Relaxed structures: Ia-3d Y3Al5O12(110) on F-43m LuNiSb(110)

1 cell of Y3Al5O12(110) on 4 of LuNiSb(110), with [1-1-1] along [1-1-1]; the film is strained by +3.5% and +3.5% in the plane and −2.0% along its normal. The learned potential PET-MAD placed the film on the substrate, for up to three pairs of terminations. DFT then relaxed up to 6 Å on each side of the interface, with the rest of the substrate held and the rest of the film rigid, and the same atoms of each slab alone.

The interface (50 Al, 44 Lu, 44 Ni, 120 O, 44 Sb and 30 Y atoms), relaxed in r2SCAN+rVV10:
332
Lattice="8.7661 6.1986 0 -8.7661 6.1986 0 0 0 57.6" pbc="T T F"
Sb -4.384 3.116 6.582
Sb -0.001 3.116 6.582
Sb 4.383 3.116 6.582
Sb -0.001 9.315 6.582
Lu 0 0.015 6.669
Lu -4.383 6.213 6.669
Lu 0 6.213 6.669
Lu 4.383 6.213 6.669
Ni -2.191 4.602 6.818
Ni 2.192 4.602 6.818
Ni -2.191 10.8 6.818
Ni 2.192 10.8 6.818
Lu -2.192 3.095 8.848
Lu 2.191 3.095 8.848
Lu -2.192 9.293 8.848
Lu 2.191 9.293 8.848
Ni 0 1.529 8.873
Sb -6.575 6.21 8.859
Sb -2.192 6.21 8.859
Sb 2.191 6.21 8.859
Sb 6.574 6.21 8.859
Ni -4.383 7.728 8.873
Ni 0 7.728 8.873
Ni 4.383 7.728 8.873
Sb 0 3.094 11.057
Ni -6.575 4.648 11.052
Ni -2.192 4.648 11.052
Ni 2.191 4.648 11.052
Ni 6.574 4.648 11.052
Lu -4.383 6.194 11.059
Lu 0 6.194 11.059
Lu 4.383 6.194 11.059
Sb -4.383 9.293 11.057
Sb 0 9.293 11.057
Sb 4.383 9.293 11.057
Lu 0 12.393 11.059
Ni 0 1.55 13.242
Lu -2.192 3.099 13.242
Lu 2.192 3.099 13.242
Sb -6.575 6.199 13.242
Sb -2.191 6.199 13.242
Sb 2.192 6.199 13.242
Sb 6.575 6.199 13.242
Ni -4.383 7.748 13.242
Ni 0 7.748 13.242
Ni 4.383 7.748 13.242
Lu -2.192 9.298 13.242
Lu 2.191 9.298 13.242
Lu 0 0 15.434
Sb -4.383 3.099 15.434
Sb 0 3.099 15.434
Sb 4.383 3.099 15.434
Ni -6.575 4.649 15.434
Ni -2.192 4.649 15.434
Ni 2.191 4.649 15.434
Ni 6.575 4.649 15.434
Lu -4.383 6.199 15.434
Lu 0 6.199 15.434
Lu 4.383 6.199 15.434
Sb 0 9.298 15.434
Ni 0 1.55 17.625
Lu -2.192 3.099 17.625
Lu 2.192 3.099 17.625
Sb -6.575 6.199 17.625
Sb -2.191 6.199 17.625
Sb 2.192 6.199 17.625
Sb 6.575 6.199 17.625
Ni -4.383 7.748 17.625
Ni 0 7.748 17.625
Ni 4.383 7.748 17.625
Lu -2.192 9.298 17.625
Lu 2.191 9.298 17.625
Lu 0 0 19.817
Sb -4.383 3.099 19.817
Sb 0 3.099 19.817
Sb 4.383 3.099 19.817
Ni -6.575 4.649 19.817
Ni -2.192 4.649 19.817
Ni 2.191 4.649 19.817
Ni 6.575 4.649 19.817
Lu -4.383 6.199 19.817
Lu 0 6.199 19.817
Lu 4.383 6.199 19.817
Sb 0 9.298 19.817
Ni 0 1.55 22.009
Lu -2.192 3.099 22.009
Lu 2.192 3.099 22.009
Sb -6.575 6.199 22.009
Sb -2.191 6.199 22.009
Sb 2.192 6.199 22.009
Sb 6.575 6.199 22.009
Ni -4.383 7.748 22.009
Ni 0 7.748 22.009
Ni 4.383 7.748 22.009
Lu -2.192 9.298 22.009
Lu 2.191 9.298 22.009
Sb 0.02 3.112 24.16
Sb 4.364 3.098 24.189
Ni -6.563 4.649 24.194
Ni 2.191 4.648 24.214
Ni 6.562 4.647 24.156
Ni -2.184 4.653 24.18
Lu -8.748 6.197 24.208
Lu -4.361 6.194 24.209
Lu 0.018 6.187 24.223
Lu 4.325 6.203 24.214
Sb 0.004 9.292 24.174
Sb 4.377 9.293 24.193
Ni 0.04 1.592 26.283
Lu -2.149 3.079 26.349
Sb 6.465 6.255 26.321
Lu -2.201 9.225 26.301
Lu 2.191 3.135 26.421
Sb -6.429 6.218 26.437
Sb -2.169 6.166 26.399
Ni -4.356 7.716 26.394
Ni -0.031 7.698 26.37
Ni 4.327 7.729 26.407
Lu 2.16 9.297 26.382
Sb 2.147 6.222 26.558
Ni 6.463 4.591 28.187
Lu 0.006 12.256 28.183
Sb -4.31 3.167 28.451
Sb 0.067 3.241 28.511
Sb 4.335 3.247 28.547
Ni -2.147 4.475 28.525
Sb -0.074 9.314 28.479
Ni 2.154 10.704 28.524
Ni 2.148 4.742 28.938
Lu -4.073 6.309 29.03
Lu 4.145 6.35 29.11
Lu -0.318 6.449 29.23
O -2.228 6.077 29.874
O 8.333 6.271 30.208
Al -1.661 11.129 30.362
Y -1.767 1.879 30.549
O 5.757 6.157 30.614
O -5.01 5.944 30.854
O 1.538 10.456 31.031
Al 1.881 5.958 31.059
Al 3.619 3.307 31.204
O 0.375 6.969 31.196
O 3.344 7.05 31.208
Y -7.141 6.521 31.31
Y 3.46 9.538 31.299
O 2.045 2.607 31.55
O -1.254 10.088 31.674
O -3.972 8.275 31.784
O 5.478 8.425 32.116
O -0.26 1.704 32.249
Al 4.812 6.478 32.283
O 4.216 4.621 32.374
Al -4.133 6.544 32.37
Al 0.429 9.902 32.386
Al 0.687 3.281 32.538
O 1.346 5.024 32.578
O -4.117 4.658 32.91
O -1.082 4.049 33.125
O 0.62 11.595 33.12
O 6.419 6.045 33.244
Y -0.397 6.491 33.217
O 2.104 9.186 33.173
Y -2.793 9.452 33.196
Al -2.821 3.492 33.275
O -5.697 6.79 33.261
Al 8.106 6.58 33.364
O -2.748 6.944 33.627
O -0.492 8.886 33.737
O 3.951 6.849 33.942
O 1.345 2.924 34.187
Y -6.103 4.902 34.419
Y 2.738 4.889 34.41
Al 2.656 7.996 34.377
Al -6.084 8.003 34.479
O 4.003 2.952 34.789
O 1.373 6.824 34.768
O -2.841 2.82 34.919
O -0.597 0.928 35.022
Y -0.642 3.392 35.431
O -1.06 5.864 35.447
Al -2.749 6.445 35.366
Y 5.984 6.45 35.407
Al -0.612 9.541 35.396
O -2.304 10.132 35.413
O 3.154 9.181 35.62
O -6.541 6.791 35.688
O -4.025 5.233 35.763
O 0.632 10.781 35.783
O 1.177 4.611 36.266
O 4.207 5.201 36.265
Al -3.883 3.355 36.44
Al -8.266 6.455 36.439
Al 0.501 6.456 36.439
Al -3.883 9.555 36.44
O -3.207 7.709 36.613
O -0.177 8.3 36.615
O 0.35 2.109 37.102
O 5.034 7.702 37.103
O -2.147 3.72 37.266
O 7.53 6.091 37.266
O 3.294 2.763 37.406
O 2.09 7.049 37.406
Al 1.598 3.345 37.456
Y -4.992 6.45 37.472
Al 3.786 6.466 37.455
Y 1.607 9.56 37.472
O -4.934 3.971 37.925
O -7.213 5.84 37.924
O -0.382 6.07 38.107
O -3.002 9.94 38.106
Y -1.69 1.806 38.514
Al -1.69 4.913 38.515
Y -1.69 8.004 38.515
Al -1.695 11.097 38.515
O -2.996 6.07 38.925
O -0.388 9.941 38.924
O 1.554 3.976 39.105
O 3.828 5.834 39.105
Y 3.778 3.363 39.556
Y 1.606 6.45 39.556
Al -7.166 6.466 39.575
O -5.467 7.047 39.623
O 2.084 8.965 39.623
Al 3.783 9.544 39.575
O -1.236 3.716 39.765
O 6.618 6.096 39.764
O 0.348 1.5 39.927
O 5.035 8.311 39.927
O -0.182 7.709 40.415
O -3.203 8.303 40.416
Al 0.5 3.357 40.59
Al -3.883 6.456 40.59
Al 4.883 6.456 40.591
Al 0.5 9.556 40.59
O -4.567 4.61 40.766
O 1.182 11.401 40.766
O 4.73 4.6 41.256
O 0.652 5.213 41.255
O 2.235 2.996 41.417
O 3.147 6.815 41.417
Y -2.777 3.352 41.625
O -2.299 5.865 41.557
Al -0.6 6.445 41.606
Y 8.16 6.463 41.625
Al -2.783 9.566 41.607
O -1.085 10.147 41.557
O -0.554 2.735 42.076
O 5.938 7.075 42.075
O -4.769 6.84 42.257
O 1.386 9.168 42.256
Y -6.076 4.904 42.665
Y 2.691 4.904 42.666
Al -6.075 7.997 42.665
Al 2.693 8.012 42.666
O -7.383 6.842 43.076
O 4 9.169 43.074
O -0.552 7.07 43.257
O -2.83 8.94 43.258
Al -0.598 3.366 43.726
Al 5.981 6.444 43.725
Y -2.777 6.46 43.708
Y -0.607 9.551 43.708
O -2.294 3.949 43.775
O 7.678 5.862 43.775
O 3.148 2.992 43.915
O 2.237 6.819 43.916
O 0.65 4.602 44.077
O 4.734 5.208 44.078
O -4.559 5.201 44.567
O 1.177 10.809 44.568
Al -3.883 3.356 44.742
Al -8.266 6.456 44.742
Al 0.5 6.455 44.741
Al -3.883 9.554 44.742
O -0.177 2.101 44.917
O 5.559 7.709 44.915
O -3.732 7.702 45.406
O 0.35 8.307 45.405
O -1.236 6.091 45.568
O -2.147 9.918 45.568
O -6.672 7.105 45.75
O 3.283 8.941 45.727
Al 1.592 9.533 45.742
Y 1.608 3.412 45.847
Al -4.981 6.467 45.781
Y 3.746 6.466 45.818
O 1.539 5.774 46.225
O 3.817 4.007 46.284
O 8.445 6.004 46.34
O -2.968 3.704 46.399
Y -1.629 1.83 46.674
Al -1.711 4.893 46.77
Y -1.727 8.012 46.833
Al -1.598 11.072 46.806
O -0.35 3.808 47.171
O 5.963 6.127 47.183
O -4.96 5.799 47.409
O 1.48 10.152 47.388
Y -7.262 6.198 47.762
Al 1.505 6.356 47.931
O 3.139 7.06 47.912
Al 3.976 3.575 48.01
O -2.258 6.027 48.021
Y 3.538 9.29 47.983
O -1.15 9.923 48.073
O 0.223 7.581 48.166
O -3.712 8.348 48.231
O -0.141 1.583 48.349
O 2.294 2.974 48.402
O 5.472 8.23 48.728
Al -3.958 6.518 48.846
Al 0.341 3.431 48.944
Al 5.528 6.353 48.93
Al 0.311 9.251 48.994
O 4.77 4.751 49.072
O 0.925 5.191 49.125
Al -2.805 3.412 49.64
O -5.704 6.723 49.633
O -4.224 4.393 49.744
O 2.014 9.366 49.718
O -1.229 3.942 49.858
Y -0.903 6.408 49.867
O 0.686 11.765 49.882
Al -0.32 0.829 49.961
Al 2.559 2.189 50.122
O 6.803 6.485 50.152
Y -2.916 9.18 50.238
O -2.954 6.927 50.312
O -0.703 8.598 50.366
O 0.817 2.195 50.518
Y -6.226 4.908 50.703
O 3.857 2.863 50.98

The strained slab of Ia-3d Y3Al5O12(110) alone (50 Al, 120 O and 30 Y atoms), relaxed in r2SCAN+rVV10:
200
Lattice="8.7661 6.1986 0 -8.7661 6.1986 0 0 0 34.56" pbc="T T F"
O -3.307 3.138 6.651
O 8.399 6.231 6.854
Y -1.951 1.799 7.357
Al -1.471 11.308 7.509
O 5.829 6.014 7.652
O -5.015 5.831 7.821
O 1.613 10.237 7.797
Y -4.943 3.531 7.95
Y -7.166 6.223 8.014
O 1.911 2.822 8.2
O 3.369 7.078 8.22
O -1.189 9.902 8.417
Al 1.797 6.587 8.502
Al 3.528 3.208 8.553
O 0.471 7.651 8.621
O -3.957 8.284 8.678
O -0.25 1.67 9.102
Al 0.564 9.493 9.091
Al 4.833 6.476 9.187
O 5.537 8.279 9.173
Al -4.196 6.508 9.269
Al 0.602 3.285 9.413
O 4.124 4.607 9.408
O 1.204 5.168 9.358
O -4.025 4.647 9.863
O 0.644 11.51 9.896
O -1.069 4.018 10.088
O 2.168 9.175 10.126
Y -2.681 9.525 10.118
Al -2.806 3.419 10.232
O 6.495 5.865 10.197
Al 8.182 6.534 10.246
O -5.726 6.855 10.16
Y -0.512 6.55 10.312
O -2.784 6.969 10.564
O -0.553 8.886 10.715
O 3.98 6.814 10.926
O 1.404 2.993 11.005
Y -6.171 4.88 11.256
Al 2.706 8.013 11.326
Y 2.751 4.914 11.415
Al -6.092 8.006 11.43
O 3.993 2.958 11.738
O 1.386 6.827 11.709
O -0.554 0.929 11.912
O -2.815 2.794 11.892
Y 6.008 6.447 12.325
Al -2.795 6.452 12.309
Al -0.616 9.56 12.348
Y -0.642 3.368 12.371
O -1.085 5.884 12.409
O -2.314 10.14 12.368
O -6.555 6.802 12.62
O 3.161 9.198 12.572
O -4.027 5.231 12.712
O 0.627 10.798 12.712
O 1.179 4.614 13.207
O 4.209 5.205 13.206
Al -3.881 3.359 13.381
Al -8.264 6.459 13.38
Al 0.502 6.46 13.381
Al -3.881 9.559 13.381
O -3.205 7.713 13.554
O -0.175 8.304 13.556
O 0.352 2.112 14.044
O 5.036 7.705 14.045
O -2.145 3.723 14.207
O 7.532 6.094 14.207
O 3.296 2.767 14.347
O 2.092 7.053 14.348
Al 1.599 3.349 14.397
Y -4.99 6.454 14.413
Al 3.788 6.47 14.397
Y 1.609 9.564 14.414
O -4.932 3.975 14.866
O -7.212 5.844 14.866
O -0.38 6.073 15.049
O -3 9.944 15.048
Y -1.688 1.81 15.455
Al -1.688 4.917 15.456
Y -1.688 8.008 15.456
Al -1.693 11.101 15.457
O -2.994 6.074 15.866
O -0.386 9.945 15.865
O 1.556 3.98 16.047
O 3.83 5.838 16.046
Y 3.78 3.366 16.497
Al -7.164 6.47 16.517
Y 1.608 6.454 16.497
Al 3.785 9.547 16.516
O -5.466 7.051 16.565
O 2.086 8.969 16.564
O -1.234 3.72 16.706
O 6.62 6.1 16.706
O 0.35 1.504 16.868
O 5.037 8.315 16.868
O -0.181 7.713 17.356
O -3.201 8.307 17.357
Al 0.502 3.36 17.532
Al -3.882 6.46 17.531
Al 4.885 6.46 17.532
Al 0.502 9.56 17.532
O -4.565 4.614 17.707
O 1.184 11.405 17.708
O 4.732 4.604 18.197
O 0.654 5.216 18.196
O 2.237 3 18.358
O 3.149 6.819 18.358
O -2.297 5.869 18.499
Al -0.598 6.448 18.548
Al -2.781 9.57 18.549
O -1.083 10.151 18.498
Y -2.775 3.355 18.566
Y 8.162 6.466 18.567
O -0.552 2.739 19.017
O 5.94 7.079 19.017
O -4.767 6.844 19.199
O 1.388 9.172 19.198
Y -6.074 4.908 19.607
Y 2.693 4.908 19.607
Al -6.073 8.001 19.607
Al 2.695 8.016 19.607
O -7.381 6.846 20.017
O 4.002 9.173 20.015
O -0.55 7.074 20.198
O -2.828 8.944 20.2
Y -2.775 6.464 20.649
Y -0.605 9.555 20.649
Al -0.596 3.37 20.667
O -2.292 3.953 20.716
O 7.68 5.866 20.717
Al 5.983 6.448 20.667
O 3.15 2.995 20.857
O 2.239 6.823 20.857
O 0.652 4.606 21.019
O 4.736 5.212 21.019
O -4.557 5.205 21.509
O 1.179 10.813 21.51
Al -3.882 3.36 21.683
Al -8.264 6.46 21.683
Al 0.502 6.459 21.683
Al -3.881 9.558 21.684
O -0.175 2.105 21.859
O 5.561 7.713 21.856
O -3.73 7.705 22.347
O 0.352 8.311 22.346
O -1.234 6.094 22.509
O -2.145 9.922 22.51
Al -4.979 6.471 22.722
O -6.67 7.109 22.691
O 3.285 8.945 22.668
Al 1.594 9.537 22.684
Y 1.61 3.416 22.789
Y 3.748 6.47 22.759
O 3.819 4.01 23.225
O 1.541 5.778 23.167
O -2.966 3.708 23.341
O 8.447 6.008 23.281
Y -1.628 1.834 23.615
Al -1.709 4.896 23.711
Al -1.596 11.076 23.748
Y -1.725 8.016 23.775
O -0.348 3.811 24.112
O 5.965 6.131 24.125
O 1.481 10.156 24.33
O -4.958 5.803 24.35
Y -7.26 6.202 24.703
Al 1.507 6.36 24.872
O 3.14 7.063 24.853
Y 3.539 9.293 24.924
Al 3.978 3.579 24.952
O -2.256 6.031 24.962
O -1.148 9.926 25.014
O 0.225 7.585 25.107
O -3.71 8.352 25.172
O -0.139 1.586 25.291
O 2.296 2.978 25.344
O 5.474 8.234 25.669
Al -3.956 6.521 25.788
Al 0.343 3.435 25.885
Al 5.53 6.357 25.872
Al 0.313 9.255 25.935
O 4.772 4.755 26.014
O 0.927 5.194 26.067
Al -2.803 3.416 26.581
O -5.702 6.727 26.574
O -4.223 4.397 26.686
O 2.016 9.37 26.659
O -1.227 3.946 26.799
Y -0.901 6.412 26.809
O 0.688 11.769 26.824
Al -0.318 0.833 26.903
Al 2.561 2.192 27.064
O 6.804 6.489 27.093
Y -2.914 9.184 27.179
O -2.953 6.931 27.254
O -0.701 8.602 27.307
O 0.819 2.198 27.459
Y -6.224 4.912 27.645
O 3.859 2.867 27.921
